Relaxed point defects in La2TiS4Te (Pnma)

Each is one defect in a periodic cell, named by the atoms that it adds and removes. Nearby atoms may have rearranged, and its site needn't be the most stable one. Unless it was free, the lattice is the bulk crystal's, which may come from another functional.

One S vacancy (La16S31Te8Ti8, charge +2), loosely relaxed in r2SCAN+rVV10:
63
Lattice="0 -9.1032 -7.9374 0 9.1032 -7.9374 10.7872 0 -7.9374" pbc="T T T"
S 9.891 0.023 -21.646
Ti 10.468 -2.209 -21.362
La 7.235 0.051 -20.435
Te 8.979 -2.286 -18.998
S 8.885 2.284 -18.8
S 6.301 0.026 -17.623
Ti 5.748 2.273 -17.327
La 8.997 -4.542 -16.58
La 8.986 -0.043 -16.541
La 8.979 4.598 -16.546
S 10.781 2.272 -15.98
S 10.777 -2.325 -15.781
S 10.773 6.881 -15.788
La 1.869 0.077 -15.229
Te 7.303 -6.837 -14.955
Te 7.226 2.274 -14.963
S 7.266 -2.358 -14.873
S 7.268 6.883 -14.865
Ti 5.038 -2.309 -14.349
S 4.499 -4.569 -14.109
S 4.572 0.008 -13.976
S 4.58 4.531 -13.961
S 9.897 -4.576 -13.704
S 9.936 -0.071 -13.729
S 9.946 4.616 -13.731
Ti 10.474 -2.345 -13.418
S 1.923 -2.251 -12.964
La 7.291 -0.105 -12.723
Te 1.981 2.267 -12.696
La 7.3 4.645 -12.71
La 7.233 -4.612 -12.515
S 5.393 -2.322 -11.977
S 5.395 6.874 -11.969
S 5.424 -6.834 -11.777
La 3.457 -0.189 -11.259
La 3.579 -4.548 -11.237
La 3.453 4.74 -11.24
Te 8.97 -2.264 -11.053
S 8.925 2.302 -10.914
Ti 0.336 2.275 -10.418
S 0.918 -4.571 -10.106
S 0.829 -0.003 -10.11
S 6.141 0.415 -10.095
S 6.139 4.161 -10.069
S 0.822 4.555 -10.108
S 6.296 -4.581 -9.69
S 3.313 2.284 -9.057
Ti 5.564 2.281 -8.979
S 3.505 -6.822 -8.948
Te 3.618 -2.293 -8.751
Te 3.609 6.848 -8.754
La 8.996 -0.006 -8.639
S 0.026 -6.827 -8.045
La 1.877 -4.639 -7.279
La 1.8 0.034 -7.301
La 1.796 4.515 -7.288
Ti 5.042 -2.252 -6.402
S 4.499 0.007 -6.171
S 1.927 -2.321 -5.023
Te 1.819 2.277 -4.836
La 3.575 -0.003 -3.312
Ti 0.347 2.283 -2.512
S 0.908 0.028 -2.176

One Te vacancy (La16S32Te7Ti8, charge +2), loosely relaxed in r2SCAN+rVV10:
63
Lattice="0 -9.1032 -7.9374 0 9.1032 -7.9374 10.7872 0 -7.9374" pbc="T T T"
S 9.96 -0.044 -21.667
Ti 10.463 -2.327 -21.366
La 7.234 0.034 -20.501
Te 9.008 -2.244 -19.01
S 8.816 2.286 -18.711
S 6.226 0.006 -17.707
Ti 5.719 2.279 -17.443
La 8.994 -4.506 -16.562
La 8.8 -0.076 -16.474
La 8.807 4.627 -16.499
S 10.731 2.268 -15.884
S 10.747 -2.184 -15.84
S 10.75 6.746 -15.842
La 1.783 -0.053 -15.301
Te 7.301 -6.829 -15.013
Te 7.09 2.278 -15.012
S 7.221 -2.168 -14.806
S 7.228 6.708 -14.813
Ti 4.979 -2.196 -14.316
S 4.543 -4.48 -14.101
S 4.323 0.065 -14.001
S 4.33 4.493 -14.003
S 9.958 -4.504 -13.736
S 9.873 0.013 -13.703
S 9.882 4.536 -13.713
Ti 10.468 -2.221 -13.424
S 1.907 -2.377 -13.008
La 7.228 -4.578 -12.583
La 7.266 0.058 -12.533
La 7.275 4.495 -12.545
S 5.402 -2.256 -11.978
S 5.409 6.816 -11.982
S 5.422 -6.828 -11.874
S 5.375 2.28 -11.75
La 3.558 -4.515 -11.281
La 3.727 -0.076 -11.165
La 3.721 4.642 -11.167
Te 9.007 -2.297 -11.073
S 8.935 2.286 -10.805
S 1.04 0.18 -10.368
S 1.024 4.378 -10.371
Ti 0.22 2.276 -10.178
S 0.884 -4.545 -10.137
S 6.227 -4.549 -9.771
S 6.32 0.03 -9.69
S 6.322 4.534 -9.696
Ti 5.762 2.284 -9.331
S 3.482 -6.813 -9.055
S 3.533 2.29 -8.867
Te 3.583 -2.273 -8.794
Te 3.578 6.835 -8.783
La 8.996 -0.042 -8.614
S 0.122 -6.829 -7.97
La 1.78 -4.501 -7.353
La 1.84 0.044 -7.306
La 1.839 4.503 -7.295
Ti 4.99 -2.349 -6.383
S 4.538 -0.069 -6.167
S 1.911 -2.193 -5.066
Te 1.821 2.278 -4.826
La 3.562 -0.03 -3.356
Ti 0.398 2.277 -2.431
S 0.891 -0.001 -2.203

One La vacancy (La15S32Te8Ti8, charge -3), loosely relaxed in r2SCAN+rVV10:
63
Lattice="0 -9.1032 -7.9374 0 9.1032 -7.9374 10.7872 0 -7.9374" pbc="T T T"
S 9.893 -0.031 -21.666
Ti 10.448 -2.296 -21.366
La 7.215 0.015 -20.492
Te 8.988 -2.291 -19.014
S 8.868 2.349 -18.835
S 6.389 -0.007 -17.656
Ti 5.759 2.209 -17.391
La 8.96 4.577 -16.573
La 9.015 -4.517 -16.522
La 9.181 -0.03 -16.448
S 10.785 2.314 -16.004
S 10.767 -2.301 -15.785
S 10.774 6.817 -15.793
La 1.822 0.043 -15.217
Te 7.239 -6.816 -15.038
Te 7.223 2.258 -15.03
S 7.298 6.832 -14.877
S 7.213 -2.333 -14.8
Ti 4.997 -2.312 -14.328
S 4.516 4.595 -14.08
S 4.475 -4.564 -14.045
S 4.45 -0.041 -14.005
S 9.867 -4.497 -13.682
S 9.87 4.561 -13.722
S 9.761 -0.03 -13.621
Ti 10.492 -2.215 -13.463
S 1.883 -2.327 -12.959
Te 1.842 2.295 -12.764
La 7.206 -4.591 -12.563
La 7.175 4.558 -12.608
La 7.142 0 -12.55
S 5.315 -2.287 -11.951
S 5.37 6.826 -12.023
S 5.407 -6.857 -11.814
S 5.44 2.293 -11.831
La 3.547 4.611 -11.26
La 3.562 -4.539 -11.187
Te 8.955 -2.286 -11.064
La 3.526 0.004 -11.121
S 8.905 2.303 -10.867
Ti 0.317 2.284 -10.406
S 0.809 0.062 -10.267
S 0.906 -4.581 -10.074
S 0.894 4.558 -10.123
S 6.347 4.578 -9.751
S 6.27 -4.607 -9.726
S 6.28 0.056 -9.711
Ti 5.753 2.351 -9.473
S 3.541 2.44 -9.069
S 3.527 -6.882 -8.977
Te 3.481 -2.266 -8.768
Te 3.58 6.831 -8.771
La 8.975 -0.039 -8.609
S 0.055 -6.833 -8.042
La 1.812 4.427 -7.306
La 1.847 -4.542 -7.225
Ti 5.033 -2.199 -6.509
S 4.611 -0.003 -6.144
S 1.893 -2.408 -4.923
Te 1.814 2.258 -4.816
La 3.521 -0.08 -3.444
Ti 0.362 2.269 -2.518
S 0.894 0.009 -2.162

One Ti vacancy (La16S32Te8Ti7, charge -4), relaxed in r2SCAN+rVV10:
63
Lattice="0 -9.1032 -7.9374 0 9.1032 -7.9374 10.7872 0 -7.9374" pbc="T T T"
S 9.879 0.016 -21.619
Ti 10.43 -2.25 -21.379
La 7.236 0.081 -20.445
Te 8.962 -2.291 -19.024
S 8.493 2.273 -18.748
S 6.336 -0.05 -17.628
Ti 6.05 2.276 -17.554
La 9.177 0.179 -16.738
La 9.178 4.382 -16.741
La 8.976 -4.5 -16.527
S 10.729 -2.311 -15.796
S 10.734 6.869 -15.788
La 1.866 0.094 -15.181
Te 7.204 -6.828 -15.053
Te 7.195 2.277 -15.021
S 7.248 -2.418 -14.778
S 7.247 6.949 -14.783
Ti 5.029 -2.348 -14.333
S 4.453 -4.583 -14.054
S 4.518 -0.065 -14.043
S 4.527 4.616 -14.044
S 9.815 -0.07 -13.751
S 9.823 4.62 -13.753
S 9.879 -4.572 -13.682
Ti 10.422 -2.303 -13.449
S 1.87 -2.294 -12.968
Te 1.835 2.276 -12.808
La 7.155 -0.001 -12.611
La 7.156 4.55 -12.624
La 7.227 -4.631 -12.522
S 5.317 -2.306 -11.96
S 5.314 6.867 -11.962
S 5.319 -6.826 -11.908
S 5.441 2.273 -11.854
La 3.582 -4.574 -11.189
La 3.453 0 -11.197
La 3.455 4.55 -11.185
Te 8.962 -2.261 -11.086
S 8.913 2.29 -10.856
S 0.919 -4.577 -10.078
S 0.993 -0.074 -10.036
S 0.986 4.634 -10.033
S 6.322 0.014 -9.756
S 6.316 4.538 -9.759
S 6.334 -4.503 -9.697
Ti 5.758 2.275 -9.506
S 3.665 -6.83 -9.053
S 3.554 2.291 -9.002
Te 3.597 -2.31 -8.74
Te 3.604 6.862 -8.741
La 8.976 -0.049 -8.577
S 0.022 -6.831 -8.025
S 0.093 2.274 -7.925
La 1.793 0.037 -7.319
La 1.797 4.507 -7.313
La 1.867 -4.644 -7.227
Ti 5.028 -2.196 -6.395
S 4.446 0.034 -6.118
S 1.863 -2.294 -5.042
Te 1.75 2.277 -4.797
La 3.586 0.032 -3.256
Ti 0.353 2.273 -2.455
S 0.92 0.021 -2.149

One interstitial La atom (La17S32Te8Ti8, charge +3), loosely relaxed in r2SCAN+rVV10:
65
Lattice="0 -9.1032 -7.9374 0 9.1032 -7.9374 10.7872 0 -7.9374" pbc="T T T"
S 9.858 0.016 -21.63
Ti 10.424 -2.206 -21.304
La 7.247 -0.032 -20.45
Te 8.979 -2.266 -18.977
S 8.833 2.283 -18.765
S 6.225 0.016 -17.673
Ti 5.735 2.275 -17.3
La 8.971 -4.455 -16.541
La 8.906 -0.033 -16.529
La 8.904 4.588 -16.537
S 10.783 -6.829 -15.967
S 10.726 -2.311 -15.779
S 10.719 6.868 -15.772
La 1.795 0.058 -15.215
Te 7.413 -6.83 -15.028
Te 7.24 2.274 -15.03
S 7.322 -2.189 -14.833
S 7.312 6.718 -14.838
Ti 5.095 -2.007 -14.422
S 4.498 0.142 -14.133
S 4.504 4.411 -14.127
S 4.328 -4.21 -14.012
S 9.866 -4.569 -13.694
S 9.92 -0.05 -13.687
S 9.916 4.602 -13.682
Ti 10.427 -2.341 -13.377
S 1.86 -2.148 -12.922
Te 1.789 2.276 -12.739
La 7.287 4.507 -12.554
La 7.247 -4.516 -12.531
La 7.294 0.044 -12.537
S 5.39 -2.203 -12.037
S 5.421 2.27 -11.956
S 5.387 6.762 -12.031
S 5.451 -6.831 -11.808
La 3.532 -0.056 -11.283
La 3.53 4.611 -11.268
La 3.534 -4.465 -11.152
Te 8.992 -2.286 -11.042
S 8.801 2.289 -10.813
Ti 0.282 2.275 -10.386
S 0.859 -4.579 -10.128
S 0.87 0.024 -10.116
S 0.869 4.527 -10.111
S 6.229 -4.566 -9.745
S 6.328 -0.009 -9.715
Ti 5.93 2.273 -9.739
S 6.312 4.56 -9.712
S 3.613 2.274 -9.16
S 3.478 -6.819 -9.013
Te 3.562 -2.272 -8.769
Te 3.555 6.826 -8.767
La 8.976 -0.089 -8.596
S 0.014 2.271 -8.02
La 1.798 -4.611 -7.269
La 1.627 -0.1 -7.325
La 1.613 4.65 -7.307
Ti 5.087 -2.536 -6.475
La 4.458 2.283 -6.474
S 4.324 -0.332 -6.073
S 1.862 -2.415 -4.985
Te 1.731 2.277 -4.833
La 3.53 -0.084 -3.223
Ti 0.275 2.278 -2.421
S 0.862 0.033 -2.191

One interstitial Ti atom (La16S32Te8Ti9, charge +4), relaxed in r2SCAN+rVV10:
65
Lattice="0 -9.1032 -7.9374 0 9.1032 -7.9374 10.7872 0 -7.9374" pbc="T T T"
S 9.89 -0.038 -21.644
Ti 10.459 -2.29 -21.33
La 7.288 -0.025 -20.464
Te 8.997 -2.289 -18.986
S 8.816 2.285 -18.819
S 6.237 0.038 -17.702
Ti 5.743 2.274 -17.289
La 8.92 -4.446 -16.526
La 8.914 -0.036 -16.528
La 8.91 4.591 -16.543
S 10.757 2.273 -16.025
S 10.707 -6.835 -15.938
S 10.738 -2.277 -15.791
S 10.741 6.836 -15.79
La 1.791 0.04 -15.24
Te 7.191 -6.826 -14.965
Te 7.191 2.279 -15.007
S 7.278 6.733 -14.854
S 7.293 -2.205 -14.842
Ti 5.073 -2.108 -14.413
S 4.5 -4.496 -14.11
S 4.529 0.07 -14.141
S 4.529 4.485 -14.138
S 9.904 -4.52 -13.708
S 9.915 0.003 -13.699
S 9.912 4.555 -13.706
Ti 10.455 -2.259 -13.397
S 1.928 -2.29 -12.984
Te 1.817 2.276 -12.779
La 7.291 -4.522 -12.544
La 7.257 0.062 -12.511
La 7.254 4.493 -12.528
S 5.364 -2.278 -12.047
S 5.361 6.837 -12.044
S 5.433 -6.833 -11.911
S 5.298 2.276 -11.771
La 3.533 -0.097 -11.327
La 3.531 4.648 -11.31
La 3.549 -4.474 -11.196
Te 8.997 -2.262 -11.052
S 8.859 2.295 -10.833
Ti 0.277 2.274 -10.469
S 0.902 0.043 -10.156
S 0.898 4.509 -10.151
S 0.88 -4.593 -10.15
S 6.234 -4.59 -9.775
S 6.278 0.013 -9.722
S 6.272 4.543 -9.716
Ti 5.788 2.277 -9.481
S 3.48 -6.821 -9.05
Te 3.57 -2.256 -8.78
Te 3.572 6.806 -8.779
La 8.92 -0.107 -8.576
S 3.625 2.286 -8.583
La 1.717 -0.001 -7.366
La 1.712 4.551 -7.353
La 1.79 -4.591 -7.292
Ti 5.06 -2.437 -6.475
S 4.483 -0.052 -6.176
Ti 4.451 2.279 -6.157
S 1.924 -2.29 -5.048
Te 1.898 2.283 -4.965
La 3.55 -0.075 -3.27
Ti 0.293 2.276 -2.352
S 0.892 0.044 -2.214

La in place of one Ti atom (La17S32Te8Ti7, charge -1), loosely relaxed in r2SCAN+rVV10:
64
Lattice="0 -9.1032 -7.9374 0 9.1032 -7.9374 10.7872 0 -7.9374" pbc="T T T"
S 9.977 0.106 -21.456
Ti 10.476 -2.228 -21.277
La 7.195 0.078 -20.423
Te 8.943 -2.277 -18.961
S 8.279 2.276 -18.624
S 6.222 -0.042 -17.6
Ti 5.848 2.275 -17.493
La 8.97 -4.547 -16.494
La 8.923 -0.031 -16.467
La 8.932 4.585 -16.486
S 10.724 2.268 -16.078
S 10.721 -2.342 -15.712
S 10.722 6.902 -15.713
La 1.891 0.035 -15.272
Te 7.208 -6.826 -15.009
Te 7.137 2.278 -14.985
S 7.339 -2.419 -14.8
S 7.337 6.948 -14.795
Ti 5.093 -2.37 -14.385
S 4.46 -4.587 -14.102
S 4.582 -0.121 -14.075
S 4.594 4.671 -14.075
S 9.873 -0.078 -13.674
S 9.878 4.624 -13.683
S 9.982 -4.662 -13.519
Ti 10.473 -2.329 -13.336
Te 2.436 2.275 -13.096
S 1.918 -2.338 -12.965
La 7.206 4.54 -12.559
La 7.196 -4.631 -12.5
La 7.204 0.015 -12.545
S 5.374 -2.345 -12
S 5.371 6.902 -11.995
S 5.256 -6.829 -11.886
S 5.511 2.273 -11.786
La 3.526 -4.549 -11.249
La 3.608 -0.116 -11.22
La 3.599 4.673 -11.216
La 0.157 2.265 -11.088
Te 8.939 -2.271 -11.021
S 8.915 2.287 -10.813
S 0.879 -4.555 -10.099
S 0.996 -0.195 -10.126
S 0.975 4.735 -10.119
S 6.224 -4.511 -9.664
S 6.303 0.019 -9.707
S 6.294 4.54 -9.713
Ti 5.72 2.279 -9.443
S 3.467 2.289 -9.072
S 3.54 -6.822 -9.044
Te 3.6 -2.283 -8.76
Te 3.593 6.833 -8.761
La 8.973 0.002 -8.539
S 0.058 -6.83 -7.997
La 1.77 0.054 -7.358
La 1.893 -4.582 -7.321
La 1.776 4.491 -7.347
Ti 5.091 -2.176 -6.442
S 4.446 0.036 -6.162
S 1.919 -2.258 -5.026
Te 1.7 2.278 -4.846
La 3.525 0.006 -3.322
Ti 0.361 2.276 -2.44
S 0.881 0.006 -2.166

Ti in place of one La atom (La15S32Te8Ti9, charge +1), relaxed in r2SCAN+rVV10:
64
Lattice="0 -9.1032 -7.9374 0 9.1032 -7.9374 10.7872 0 -7.9374" pbc="T T T"
S 9.944 -0.011 -21.63
Ti 10.479 -2.273 -21.386
La 7.356 0.08 -20.399
Te 9.042 -2.281 -19
S 9.015 2.198 -18.655
S 6.324 0.001 -17.63
Ti 5.738 2.223 -17.409
La 8.965 -4.549 -16.568
La 8.972 4.622 -16.594
La 8.97 -0.058 -16.519
S 10.757 6.846 -15.806
La 1.831 0.038 -15.23
Te 7.301 2.289 -15.063
Te 7.138 -6.854 -15.037
S 7.343 -2.187 -14.809
S 7.145 7.045 -14.833
Ti 5.083 -2.198 -14.394
S 4.552 -4.477 -14.057
S 4.521 0.03 -14.075
S 4.578 4.647 -14.128
S 10.285 -0.086 -13.77
S 9.861 4.577 -13.796
S 9.833 -4.594 -13.744
Ti 10.498 -2.412 -13.326
S 1.907 -2.303 -12.971
Te 1.842 2.227 -12.676
La 7.163 -4.56 -12.611
La 7.279 0.104 -12.584
La 7.212 4.618 -12.649
S 5.285 7.085 -12.064
S 5.398 -2.231 -12.009
S 5.417 -6.899 -11.862
S 5.486 2.34 -11.903
La 3.549 -4.459 -11.201
La 3.675 -0.004 -11.216
La 3.599 4.603 -11.217
Te 8.948 -2.215 -11.09
S 8.889 2.325 -10.9
Ti 0.475 2.204 -10.303
S 0.873 -4.547 -10.016
S 1.016 -0.12 -9.968
S 0.84 4.455 -9.966
S 6.288 -4.595 -9.768
S 6.305 0.071 -9.797
S 6.335 4.647 -9.819
Ti 5.82 2.369 -9.537
S 3.609 2.468 -9.121
S 3.516 -6.839 -8.976
Te 3.427 -2.219 -8.77
Te 3.581 6.848 -8.79
La 8.941 -0.018 -8.564
S 0.01 -6.841 -8.017
S 0.412 1.95 -7.916
S 0.069 -2.315 -7.774
Ti 1.437 -0.299 -7.511
La 1.847 -4.673 -7.234
La 1.902 4.483 -7.231
Ti 4.891 -2.18 -6.438
S 3.547 -0.1 -6.37
S 1.842 -2.7 -4.802
Te 1.793 2.449 -4.727
La 3.397 0.031 -3.406
Ti 0.335 2.3 -2.476
S 0.846 0.031 -2.168
